Relaxed structures: P21/c Ca3WO6(010) on P31c Si3N4(10-10)

1 cell of Ca3WO6(010) on 1 of Si3N4(10-10), with [100] along [0001]; the film is strained by +1.8% and −2.8% in the plane and +0.3% along its normal. The learned potential PET-MAD placed the film on the substrate, for up to three pairs of terminations. DFT then relaxed up to 6 Å on each side of the interface, with the rest of the substrate held and the rest of the film rigid, and the same atoms of each slab alone.

The interface (21 Ca, 48 N, 42 O, 36 Si and 7 W atoms), relaxed in r2SCAN+rVV10:
154
Lattice="5.6136 0 0 0 7.7442 0 0 0 53.76" pbc="T T F"
N 0.843 6.242 6.779
N 1.518 1.291 6.962
N 2.784 3.973 7.36
Si 0.678 0.008 7.47
Si 1.839 5.329 7.662
Si 1.753 2.566 7.971
Si 4.159 3.574 8.629
N 0.137 2.799 8.866
N 5.445 0 9.012
N 3.015 2.407 9.169
N 1.544 5.553 9.335
N 4.273 5.07 9.534
Si 5.596 6.179 9.789
Si 5.58 1.431 10.057
Si 2.796 5.232 10.452
Si 2.785 2.238 10.819
N 1.443 1.181 11.031
N 4.348 1.651 11.318
N 2.494 3.848 11.422
N 0.181 6.541 11.477
N 2.994 6.516 11.571
Si 1.587 7.454 11.933
Si 4.447 6.429 12.518
Si 4.447 1.629 13.062
Si 2.806 4.094 13.09
N 4.337 4.9 13.335
N 1.644 0 13.64
N 4.45 0 13.64
N 3.025 2.452 13.619
N 0.218 2.452 13.661
N 1.53 4.9 13.945
Si 1.64 1.629 14.218
Si 5.612 4.094 14.189
Si 1.64 6.429 14.761
Si 4.447 7.431 15.339
N 0.218 6.5 15.753
N 3.025 6.536 15.774
N 5.298 3.872 15.875
N 1.53 1.687 15.951
N 4.337 1.158 16.256
Si 5.612 2.301 16.526
Si 5.612 5.221 16.91
Si 2.806 1.349 17.076
Si 2.806 6.173 17.46
N 1.53 5.03 17.73
N 4.337 5.559 18.036
N 2.491 0 18.111
N 3.025 2.628 18.234
N 0.218 2.664 18.213
Si 1.64 3.558 18.647
Si 4.447 2.557 19.225
Si 2.806 0.222 19.797
Si 4.447 5.501 19.768
N 4.337 1.028 20.041
N 1.644 3.872 20.346
N 4.45 3.872 20.346
N 3.025 6.324 20.326
N 0.218 6.324 20.367
N 1.53 1.028 20.652
Si 5.612 0.222 20.896
Si 1.64 5.501 20.925
Si 1.651 2.557 21.468
Si 4.449 3.557 22.052
N 0.234 2.639 22.459
N 3.036 2.638 22.491
N 5.315 0.017 22.589
N 1.496 5.537 22.645
N 4.308 5.035 22.96
Si 5.592 6.175 23.223
Si 0.034 1.368 23.619
Si 2.768 5.242 23.775
Si 2.815 2.311 24.191
N 1.519 1.191 24.526
N 4.408 1.77 24.756
N 2.458 3.88 24.812
N 2.97 6.604 24.823
N 0.178 6.518 24.915
Si 1.578 7.424 25.412
Si 4.351 6.428 25.848
Si 4.533 1.657 26.474
Si 2.8 4.023 26.493
N 4.026 5.147 26.834
N 4.413 0.007 26.961
N 3.37 2.581 27.133
O 1.505 7.54 27.056
O 1.594 4.369 27.529
O 0.17 1.906 27.637
Ca 5.213 4.054 28.366
Ca 2.644 6.187 28.419
W 5.496 0.092 28.551
Ca 2.124 2.463 28.909
O 0.387 6.186 29.032
O 3.998 0.056 29.632
O 0.874 0.909 29.99
O 3.547 4.76 30.003
O 0.931 3.801 30.529
O 3.233 2.436 31.142
Ca 5.293 5.917 31.228
Ca 2.605 0.327 31.477
W 2.547 4.178 31.512
Ca 5.445 2.221 31.827
O 1.901 5.97 31.806
O 4.074 4.57 32.618
O 4.449 7.491 32.781
O 1.621 3.611 33.104
O 1.318 0.689 33.386
O 4.688 2.042 34.093
Ca 2.631 6.121 34.063
W 5.359 0.279 34.408
Ca 5.359 4.152 34.409
O 0.414 6.26 34.721
Ca 2.473 2.186 34.756
O 3.785 7.616 35.433
O 3.484 4.696 35.713
O 0.675 0.821 36.02
O 0.98 3.742 36.297
O 3.22 2.388 37.007
Ca 5.279 6.061 36.975
Ca 2.553 0.28 37.322
W 2.552 4.152 37.323
O 1.881 5.915 37.639
Ca 5.436 2.251 37.668
O 4.129 4.558 38.342
O 4.426 7.479 38.628
O 1.621 3.611 38.931
O 1.318 0.689 39.213
O 4.688 2.042 39.921
Ca 2.631 6.121 39.89
W 5.359 0.279 40.235
Ca 5.359 4.152 40.236
O 0.414 6.26 40.548
Ca 2.473 2.186 40.583
O 3.785 7.616 41.26
O 3.484 4.696 41.54
O 0.675 0.821 41.847
O 1.008 3.774 42.077
Ca 5.318 5.915 42.716
O 3.206 2.353 42.876
Ca 2.483 0.244 43.137
W 2.567 4.144 43.192
Ca 5.447 2.385 43.468
O 1.895 5.892 43.54
O 4.175 4.477 44.173
O 4.489 7.446 44.215
O 1.556 3.574 44.682
O 1.388 0.577 45.186
W 5.236 0.135 45.792
O 5.003 2.023 45.837
Ca 2.488 6.002 45.949
Ca 2.7 2.227 46.241
Ca 5.219 4.215 46.321
O 0.325 6.349 46.542
O 3.739 0.064 46.842
O 3.172 4.212 46.989

The strained slab of P21/c Ca3WO6(010) alone (21 Ca, 42 O and 7 W atoms), relaxed in r2SCAN+rVV10:
70
Lattice="5.6136 0 0 0 7.7442 0 0 0 33.6" pbc="T T F"
O 1.965 4.114 7.148
O 1.427 0.529 7.321
O 4.805 1.964 7.598
Ca 5.536 4.103 7.785
Ca 2.447 6.104 7.859
Ca 2.647 2.34 8.205
O 0.12 6.298 8.234
W 5.521 0.438 8.339
O 3.766 7.727 8.981
O 3.573 4.743 9.438
O 0.64 0.847 9.927
O 0.953 3.831 9.944
O 3.232 2.428 10.601
Ca 5.286 5.942 10.639
W 2.562 4.182 10.935
Ca 2.65 0.333 11
O 1.916 5.968 11.239
Ca 5.428 2.41 11.406
O 4.122 4.546 12.04
O 4.449 7.462 12.291
O 1.639 3.633 12.585
O 1.336 0.711 12.867
Ca 2.649 6.142 13.544
O 4.706 2.064 13.575
W 5.377 0.301 13.889
Ca 5.377 4.174 13.89
Ca 2.491 2.208 14.237
O 0.433 6.282 14.202
O 3.804 7.638 14.914
O 3.502 4.718 15.194
O 0.693 0.843 15.501
O 0.999 3.764 15.778
O 3.238 2.41 16.488
Ca 5.297 6.083 16.456
Ca 2.571 0.301 16.804
W 2.57 4.174 16.804
Ca 5.454 2.273 17.149
O 1.9 5.937 17.12
O 4.147 4.579 17.823
O 4.445 7.501 18.109
O 1.639 3.633 18.413
O 1.336 0.711 18.695
O 4.706 2.064 19.402
Ca 2.649 6.142 19.371
W 5.377 0.301 19.716
Ca 5.377 4.174 19.717
O 0.433 6.282 20.03
Ca 2.491 2.208 20.064
O 3.804 7.638 20.741
O 3.502 4.718 21.021
O 0.693 0.843 21.328
O 1.026 3.796 21.558
Ca 5.336 5.936 22.197
O 3.225 2.375 22.357
Ca 2.501 0.266 22.619
W 2.586 4.166 22.673
Ca 5.465 2.406 22.95
O 1.913 5.914 23.021
O 4.193 4.499 23.654
O 4.507 7.468 23.697
O 1.574 3.596 24.164
O 1.406 0.599 24.668
W 5.254 0.157 25.273
O 5.021 2.045 25.318
Ca 2.506 6.024 25.431
Ca 2.718 2.249 25.722
Ca 5.237 4.237 25.803
O 0.343 6.371 26.024
O 3.757 0.086 26.323
O 3.19 4.234 26.471

The interface (21 Ca, 48 N, 42 O, 36 Si and 7 W atoms), relaxed in r2SCAN+rVV10:
154
Lattice="5.6136 0 0 0 7.7442 0 0 0 53.76" pbc="T T F"
Si 5.57 0.753 6.927
N 1.598 1.053 7.069
N 2.188 3.832 7.204
N 4.275 1.631 7.399
N 0.08 6.882 7.418
Si 2.639 2.337 7.551
N 2.951 6.314 7.775
Si 1.681 7.311 8.029
Si 2.659 4.718 8.519
Si 4.455 6.425 8.538
Si 4.406 1.581 9.217
N 4.346 4.861 9.214
N 2.893 2.305 9.368
N 0.167 2.429 9.706
N 1.585 7.73 9.699
N 4.462 7.704 9.712
N 1.467 4.974 9.832
Si 5.582 4.106 10.144
Si 1.6 1.611 10.23
Si 1.617 6.413 10.782
Si 4.442 7.4 11.385
N 0.223 6.506 11.804
N 3.018 6.502 11.781
N 5.298 3.872 11.876
N 1.53 1.687 11.951
N 4.337 1.158 12.256
Si 5.612 2.301 12.527
Si 5.612 5.221 12.911
Si 2.806 1.349 13.076
Si 2.806 6.173 13.46
N 1.53 5.03 13.731
N 4.337 5.559 14.036
N 2.491 0 14.111
N 3.025 2.628 14.234
N 0.218 2.664 14.213
Si 1.64 3.558 14.647
Si 4.447 2.557 15.226
Si 2.806 0.222 15.797
Si 4.447 5.501 15.769
N 4.337 1.028 16.042
N 1.644 3.872 16.347
N 4.45 3.872 16.347
N 3.025 6.324 16.326
N 0.218 6.324 16.368
N 1.53 1.028 16.652
Si 5.612 0.222 16.897
Si 1.64 5.501 16.925
Si 1.64 2.557 17.468
Si 4.447 3.558 18.047
N 0.218 2.628 18.46
N 3.025 2.664 18.481
N 5.298 0 18.582
N 1.53 5.559 18.658
N 4.337 5.03 18.963
Si 5.612 6.173 19.234
Si 5.612 1.349 19.617
Si 2.806 5.221 19.783
Si 2.806 2.301 20.167
N 1.53 1.158 20.438
N 4.326 1.671 20.732
N 2.491 3.876 20.828
N 0.219 6.545 20.916
N 3.037 6.511 20.925
Si 1.648 7.413 21.352
Si 4.451 6.467 21.936
Si 4.465 1.64 22.455
Si 2.824 4.139 22.512
N 4.359 4.933 22.714
N 0.264 2.483 22.939
N 3.057 2.478 23.042
N 1.667 7.712 23.048
N 4.463 0.027 23.088
N 1.569 4.952 23.397
Si 1.642 1.61 23.482
Si 0.038 4.13 23.535
Si 1.663 6.462 24.316
Si 4.453 7.441 24.815
N 5.264 3.876 25.133
N 1.519 1.642 25.232
N 3.05 6.614 25.357
N 0.278 6.692 25.357
N 4.364 1.27 25.719
Si 0.056 2.417 25.723
Si 2.884 2.017 26.13
O 2.774 3.61 26.562
Ca 4.546 5.146 26.716
Ca 1.712 7.157 27.186
O 0.241 2.71 27.367
O 2.559 1.516 27.73
O 1.174 5.15 28.234
W 1.835 3.473 28.318
Ca 4.662 1.222 28.557
O 3.403 3.84 29.151
O 3.801 6.803 29.362
O 0.999 2.851 29.823
O 0.667 7.677 29.885
Ca 1.989 5.62 30.566
O 4.071 1.331 30.715
Ca 4.689 3.434 31.028
W 4.736 7.256 30.955
O 5.418 5.526 31.302
Ca 1.847 1.368 31.364
O 3.155 6.906 31.996
O 2.844 4.031 32.279
O 0.059 0.1 32.578
O 0.362 3.022 32.861
Ca 4.663 5.334 33.537
O 2.606 1.668 33.568
W 1.935 3.431 33.883
Ca 1.935 7.303 33.883
Ca 4.821 1.525 34.23
O 1.266 5.195 34.196
O 3.509 3.839 34.907
O 3.81 6.758 35.187
O 1.005 2.89 35.494
O 0.7 7.713 35.772
Ca 2.015 5.394 36.45
O 4.074 1.323 36.481
Ca 4.741 3.431 36.797
W 4.742 7.302 36.797
Ca 1.858 1.46 37.142
O 5.412 5.54 37.113
O 3.165 6.897 37.816
O 2.867 3.976 38.102
O 0.059 0.1 38.406
O 0.362 3.022 38.688
O 2.606 1.668 39.395
Ca 4.663 5.334 39.365
W 1.935 3.431 39.71
Ca 1.935 7.303 39.71
O 1.266 5.195 40.023
Ca 4.821 1.525 40.057
O 3.509 3.839 40.734
O 3.81 6.758 41.014
O 1.005 2.89 41.321
O 0.695 0.018 41.669
O 4.061 1.292 42.328
Ca 2.054 5.275 42.313
Ca 4.756 3.409 42.55
W 4.743 7.29 42.623
O 5.457 5.531 42.861
Ca 1.897 1.646 43.032
O 3.192 6.757 43.689
O 2.929 3.814 43.883
O 5.536 0.034 44.361
O 0.409 3.093 44.384
Ca 4.703 5.094 44.992
O 2.576 1.542 45.241
Ca 1.812 7.231 45.377
Ca 4.735 1.865 45.698
W 1.914 3.403 45.703
O 1.232 5.157 45.877
O 3.55 3.767 46.454
O 0.924 2.579 46.942

The strained slab of P21/c Ca3WO6(010) alone (21 Ca, 42 O and 7 W atoms), relaxed in r2SCAN+rVV10:
70
Lattice="5.6136 0 0 0 7.7442 0 0 0 33.6" pbc="T T F"
O 2.894 4.199 6.665
O 0.271 3.033 7.16
O 2.589 1.635 7.76
W 1.909 3.387 7.918
Ca 4.7 4.938 7.891
Ca 2.003 7.294 8.194
O 1.243 5.247 8.379
Ca 4.739 1.691 8.607
O 3.422 3.714 9.223
O 3.893 6.768 9.228
O 0.899 2.976 9.733
O 0.634 0.028 9.896
Ca 1.933 5.158 10.573
O 4.001 1.274 10.743
W 4.699 7.254 10.973
Ca 4.688 3.39 11.052
Ca 1.779 1.494 11.277
O 5.373 5.507 11.268
O 3.118 6.795 11.908
O 2.843 3.934 12.314
O 0.026 0.037 12.576
O 0.329 2.959 12.858
Ca 4.631 5.272 13.535
O 2.574 1.606 13.566
W 1.902 3.369 13.88
Ca 1.903 7.24 13.881
Ca 4.789 1.462 14.228
O 1.233 5.132 14.193
O 3.476 3.776 14.905
O 3.777 6.696 15.185
O 0.973 2.828 15.491
O 0.667 7.651 15.769
Ca 1.982 5.332 16.447
O 4.042 1.26 16.479
Ca 4.709 3.369 16.794
W 4.709 7.24 16.794
Ca 1.825 1.397 17.14
O 5.38 5.478 17.111
O 3.132 6.835 17.814
O 2.835 3.914 18.1
O 0.026 0.037 18.403
O 0.329 2.959 18.685
O 2.574 1.606 19.393
Ca 4.631 5.272 19.362
W 1.902 3.369 19.707
Ca 1.903 7.24 19.708
O 1.233 5.132 20.02
Ca 4.789 1.462 20.055
O 3.476 3.776 20.732
O 3.777 6.696 21.012
O 0.973 2.828 21.319
O 0.663 7.699 21.667
O 4.028 1.23 22.326
Ca 2.021 5.213 22.311
Ca 4.724 3.347 22.547
W 4.71 7.228 22.62
O 5.424 5.468 22.858
Ca 1.865 1.584 23.029
O 3.159 6.695 23.687
O 2.897 3.751 23.881
O 0.376 3.03 24.381
O 5.504 7.715 24.358
Ca 4.67 5.032 24.989
O 2.543 1.479 25.239
Ca 1.779 7.168 25.374
Ca 4.702 1.803 25.696
W 1.881 3.341 25.7
O 1.2 5.094 25.875
O 3.518 3.704 26.452
O 0.891 2.516 26.939

The interface (21 Ca, 48 N, 42 O, 36 Si and 7 W atoms), relaxed in r2SCAN+rVV10:
154
Lattice="5.6136 0 0 0 7.7442 0 0 0 53.76" pbc="T T F"
Si 5.57 0.753 6.902
N 1.598 1.053 7.044
N 2.188 3.832 7.179
N 4.275 1.631 7.374
N 0.08 6.882 7.394
Si 2.639 2.337 7.526
N 2.951 6.314 7.751
Si 1.681 7.311 8.005
Si 2.659 4.718 8.494
Si 4.455 6.425 8.513
Si 4.406 1.581 9.192
N 4.346 4.861 9.19
N 2.893 2.305 9.343
N 0.167 2.429 9.681
N 1.585 7.73 9.674
N 4.462 7.704 9.688
N 1.467 4.974 9.807
Si 5.582 4.106 10.119
Si 1.6 1.611 10.205
Si 1.617 6.413 10.758
Si 4.442 7.4 11.36
N 0.223 6.506 11.779
N 3.018 6.502 11.756
N 1.53 1.687 11.927
N 5.298 3.872 11.851
N 4.337 1.158 12.232
Si 5.612 2.301 12.502
Si 5.612 5.221 12.886
Si 2.806 1.349 13.052
Si 2.806 6.173 13.436
N 1.53 5.03 13.706
N 4.337 5.559 14.011
N 2.491 0 14.087
N 3.025 2.628 14.209
N 0.218 2.664 14.188
Si 1.64 3.558 14.623
Si 4.447 2.557 15.201
Si 4.447 5.501 15.744
Si 2.806 0.222 15.773
N 4.337 1.028 16.017
N 1.644 3.872 16.322
N 4.45 3.872 16.322
N 0.218 6.324 16.343
N 3.025 6.324 16.301
N 1.53 1.028 16.628
Si 5.612 0.222 16.872
Si 1.64 5.501 16.901
Si 1.64 2.557 17.444
Si 4.447 3.558 18.022
N 0.218 2.628 18.435
N 3.025 2.664 18.456
N 5.298 0 18.558
N 1.53 5.559 18.633
N 4.337 5.03 18.938
Si 5.612 6.173 19.209
Si 5.612 1.349 19.593
Si 2.806 5.221 19.759
Si 2.806 2.301 20.142
N 1.53 1.158 20.413
N 4.334 1.684 20.715
N 2.501 3.876 20.807
N 0.23 6.523 20.893
N 3.039 6.501 20.909
Si 1.651 7.424 21.322
Si 4.459 6.431 21.906
Si 4.454 1.636 22.447
Si 2.816 4.106 22.499
N 4.341 4.926 22.763
N 4.472 0.004 23.019
N 0.228 2.48 23.008
N 3.031 2.456 23.018
N 1.664 7.74 23.011
N 1.563 4.895 23.407
Si 1.621 1.633 23.54
Si 5.605 4.11 23.654
Si 1.623 6.441 24.192
Si 4.55 7.38 24.712
N 0.28 6.553 25.185
N 1.491 1.621 25.335
N 5.23 3.811 25.271
N 2.96 6.795 25.288
N 4.303 1.13 25.648
Si 5.56 2.301 25.868
Si 2.705 0.62 25.979
Ca 0.137 5.158 26.962
O 0.024 2.572 27.514
O 2.494 0.496 27.679
O 4.76 7.155 27.841
Ca 3.461 2.613 28.144
O 3.597 4.815 28.314
W 3.265 6.547 28.627
Ca 0.55 0.836 28.77
O 1.459 6.325 29.092
O 1.643 3.007 29.888
O 4.564 2.136 30.256
O 3.877 6.714 30.33
O 1.145 0.727 31.067
Ca 3.267 4.297 31.081
W 0.543 2.532 31.323
Ca 0.528 6.366 31.271
O 5.459 4.282 31.634
Ca 3.388 0.717 31.779
O 2.058 2.91 32.454
O 2.343 5.791 32.663
O 5.183 1.964 32.949
O 4.88 6.787 33.231
O 2.636 0.396 33.939
Ca 0.579 4.474 33.908
Ca 3.307 2.506 34.254
W 3.307 6.377 34.253
Ca 0.421 0.54 34.601
O 3.976 4.613 34.566
O 1.734 5.97 35.278
O 1.432 3.05 35.558
O 4.237 6.918 35.865
O 4.542 2.095 36.142
Ca 3.227 4.414 36.82
O 1.168 0.742 36.852
W 0.5 2.506 37.168
Ca 0.501 6.377 37.167
Ca 3.384 0.604 37.513
O 5.443 4.268 37.484
O 2.077 2.911 38.187
O 2.375 5.832 38.473
O 5.183 1.964 38.776
O 4.88 6.787 39.059
Ca 0.579 4.474 39.735
O 2.636 0.396 39.766
Ca 3.307 2.506 40.081
W 3.307 6.377 40.08
Ca 0.421 0.54 40.428
O 3.976 4.613 40.394
O 1.734 5.97 41.105
O 1.432 3.05 41.385
O 4.237 6.918 41.692
O 4.57 2.127 41.922
Ca 3.266 4.268 42.561
O 1.155 0.706 42.721
W 0.516 2.498 43.037
Ca 0.431 6.342 42.983
Ca 3.395 0.738 43.314
O 5.457 4.245 43.385
O 2.123 2.83 44.018
O 2.437 5.8 44.061
O 5.118 1.928 44.528
O 4.95 6.675 45.032
W 3.184 6.233 45.637
O 2.951 0.377 45.682
Ca 0.436 4.355 45.795
Ca 0.648 0.581 46.086
Ca 3.167 2.569 46.166
O 3.887 4.703 46.388
O 1.688 6.162 46.687
O 1.12 2.565 46.834
